Relaxed crystal structures

Tm6RuZn5 (Cmmm), relaxed in r2SCAN:
{"group": "Cmmm", "cell": {"a": 4.876, "b": 14.62, "c": 6.976}, "sites": [["Tm", "4k", 0, 0, 0.2402], ["Tm", "8n", 0, 0.3384, 0.2441], ["Ru", "2b", 0.5, 0, 0], ["Zn", "2c", 0.5, 0, 0.5], ["Zn", "4i", 0, 0.1697, 0], ["Zn", "4j", 0, 0.1676, 0.5]]}

Tm2RuZn3 (R-3m), relaxed in r2SCAN:
{"group": "R-3m", "cell": {"a": 5.228, "c": 13.294}, "sites": [["Tm", "6c", 0, 0, 0.3728], ["Ru", "3a", 0, 0, 0], ["Zn", "9d", 0.5, 0, 0.5]]}

TmRuZn (Imma), relaxed in r2SCAN:
{"group": "Imma", "cell": {"a": 5.14, "b": 5.416, "c": 7.46}, "sites": [["Tm", "4e", 0, 0.25, 0.6307], ["Ru", "4a", 0, 0, 0], ["Zn", "4c", 0.25, 0.25, 0.25]]}

TmRuZn (Pnma), relaxed in r2SCAN:
{"group": "Pnma", "cell": {"a": 6.836, "b": 3.946, "c": 7.955}, "sites": [["Tm", "4c", 0.0307, 0.25, 0.6784], ["Zn", "4c", 0.1419, 0.25, 0.0615], ["Ru", "4c", 0.2651, 0.25, 0.3699]]}

RuZn3 (I4/mmm), no spin, relaxed in r2SCAN:
{"group": "I4/mmm", "cell": {"a": 3.745, "c": 15.349}, "sites": [["Ru", "4e", 0, 0, 0.1169], ["Zn", "4c", 0, 0.5, 0], ["Zn", "4d", 0, 0.5, 0.25], ["Zn", "4e", 0, 0, 0.3706]]}

RuZn6 (Pm-3), relaxed in r2SCAN:
{"group": "Pm-3", "cell": {"a": 4.774}, "sites": [["Ru", "1a", 0, 0, 0], ["Zn", "6f", 0.2484, 0, 0.5]]}
